Relaxed surfaces of ScNiGa2 (Cmcm)

Miller indices refer to the conventional cell with roughly a = 4.0 Å, b = 9.8 Å, c = 6.5 Å. A slab's termination, or an adsorbate's site, needn't be the most stable one. Unless it was free, the lattice is the bulk crystal's, which may come from another functional.

A (010) slab (12 Ga, 6 Ni and 6 Sc atoms), relaxed in r2SCAN:
24
Lattice="4.0152 0 0 0 6.4099 0 0 0 27.7268" pbc="T T F"
Sc 0 4.807 7.639
Ga 2.008 0.34 8.042
Ga 2.008 2.865 8.042
Ni 0 1.602 8.625
Ni 2.008 4.807 9.579
Ga 0 3.502 10.175
Ga 0 6.113 10.175
Sc 2.008 1.602 10.805
Sc 2.008 4.807 12.196
Ga 0 0.323 12.783
Ga 0 2.882 12.783
Ni 2.008 1.602 13.47
Ni 0 4.807 14.257
Ga 2.008 3.528 14.944
Ga 2.008 6.087 14.944
Sc 0 1.602 15.53
Sc 0 4.807 16.922
Ga 2.008 0.297 17.552
Ga 2.008 2.908 17.552
Ni 0 1.602 18.147
Ni 2.008 4.807 19.102
Ga 0 3.545 19.684
Ga 0 6.07 19.684
Sc 2.008 1.602 20.088

A (021) slab (12 Ga, 6 Ni and 6 Sc atoms), relaxed in r2SCAN:
24
Lattice="4.0152 0 0 2.0076 7.9804 0 0 0 25.5985" pbc="T T F"
Sc 4.016 1.562 7.649
Ga 4.016 7.575 7.968
Ga 2.008 3.763 8.242
Ni 2.008 6.288 8.379
Ga 4.016 5.379 9.407
Ni 4.016 2.991 9.681
Ga 2.008 1.608 9.868
Sc 2.008 7.638 10.474
Sc 2.008 4.248 11.224
Ga 4.014 2.297 11.984
Ga 4.014 6.459 12.098
Ni 2.008 0.898 12.219
Ni 2.008 5.797 13.38
Ga 4.016 0.236 13.501
Ga 4.016 4.398 13.614
Sc 2.008 2.447 14.374
Sc 4.015 7.037 15.125
Ga 2.007 5.086 15.73
Ni 4.015 3.703 15.917
Ga 4.014 1.315 16.191
Ni 2.007 0.407 17.22
Ga 2.007 2.932 17.356
Ga 2.007 7.1 17.63
Sc 4.014 5.132 17.95

A (112) slab (20 Ga, 10 Ni and 10 Sc atoms), relaxed in r2SCAN:
40
Lattice="5.1604 0 0 -2.0363 9.7884 0 0 0 25.7466" pbc="T T F"
Ga 3.069 0.865 7.471
Ga -0.408 6.289 7.775
Ni -0.166 8.659 7.827
Sc -0.675 3.436 7.926
Ga 1.945 4.93 7.99
Sc 2.278 7.861 8.218
Ga 0.419 0.65 8.46
Ni 1.856 2.638 8.522
Ni 3.312 5.756 9.859
Ga -0.456 7.749 9.975
Sc 2.895 0.503 10.289
Ga 3.173 3.37 10.399
Ga 0.429 2.2 10.487
Sc 0.648 5.021 10.625
Ni -1.797 9.557 10.908
Ga 2.01 7.484 11.036
Ga 3.162 5.097 12.273
Ni 1.774 3.022 12.355
Ga 1.58 0.603 12.787
Sc -0.643 7.569 12.755
Sc 4.241 2.228 12.991
Ga 2.018 9.194 12.959
Ni 1.824 6.775 13.392
Ga 0.437 4.7 13.473
Ga 1.588 2.313 14.71
Ni 0.235 0.24 14.839
Sc 2.95 4.775 15.121
Ga 0.426 6.426 15.347
Ga 3.17 7.597 15.26
Sc 0.703 9.294 15.458
Ga 4.054 2.048 15.772
Ni 0.286 4.041 15.888
Ni 1.742 7.159 17.224
Ga 3.179 9.146 17.287
Sc 1.32 1.936 17.529
Ga 1.653 4.867 17.756
Sc -0.887 6.361 17.82
Ni 3.764 1.138 17.919
Ga 4.006 3.508 17.971
Ga 0.53 8.931 18.275

A (170) slab (32 Ga, 16 Ni and 16 Sc atoms), relaxed in r2SCAN:
64
Lattice="6.4099 0 0 0 14.8355 0 0 0 25.3268" pbc="T T F"
Ga 3.496 1.481 7.589
Ga 6.119 1.481 7.589
Sc 1.602 3.602 7.798
Ni 4.807 14.303 7.813
Ni 4.807 3.229 8.688
Ga 3.551 5.34 8.778
Ga 6.064 5.34 8.778
Ga 0.39 13.589 8.789
Ga 2.815 13.589 8.789
Ni 1.602 0.927 8.882
Sc 4.807 11.643 8.936
Sc 1.602 7.347 9.043
Ni 4.807 7.025 10.012
Ga 3.534 9.125 10.027
Ga 6.081 9.125 10.027
Sc 4.807 0.497 10.056
Ga 0.293 2.66 10.14
Ga 2.912 2.66 10.14
Ni 1.602 4.778 10.214
Sc 1.602 11.173 10.176
Ni 4.807 10.797 11.349
Sc 1.602 0.136 11.369
Sc 4.807 4.391 11.365
Ga 0.303 6.51 11.448
Ga 2.902 6.51 11.448
Ga 3.514 12.883 11.365
Ga 6.101 12.883 11.365
Ni 1.602 8.617 11.479
Ga 3.523 1.849 12.589
Ga 6.092 1.849 12.589
Ni 4.807 14.591 12.57
Sc 1.602 3.931 12.658
Sc 4.807 8.236 12.669
Ga 0.318 10.318 12.738
Ga 2.887 10.318 12.738
Ni 1.602 12.412 12.757
Ni 4.807 3.55 13.847
Ga 3.508 5.657 13.879
Ga 6.107 5.657 13.879
Ni 1.602 1.37 13.978
Sc 1.602 7.776 13.962
Sc 4.807 12.032 13.958
Ga 0.309 14.12 13.962
Ga 2.896 14.12 13.962
Ni 4.807 7.389 15.113
Sc 4.807 0.994 15.151
Ga 3.498 9.507 15.187
Ga 6.117 9.507 15.187
Ga 0.329 3.042 15.3
Ga 2.876 3.042 15.3
Ni 1.602 5.142 15.315
Sc 1.602 11.671 15.271
Sc 4.807 4.82 16.284
Sc 1.602 0.525 16.391
Ni 4.807 11.24 16.444
Ga 0.346 6.827 16.549
Ga 2.859 6.827 16.549
Ga 3.595 13.414 16.537
Ga 6.02 13.414 16.537
Ni 1.602 8.938 16.639
Sc 4.807 8.565 17.528
Ni 1.602 12.7 17.514
Ga 0.291 10.686 17.738
Ga 2.914 10.686 17.738
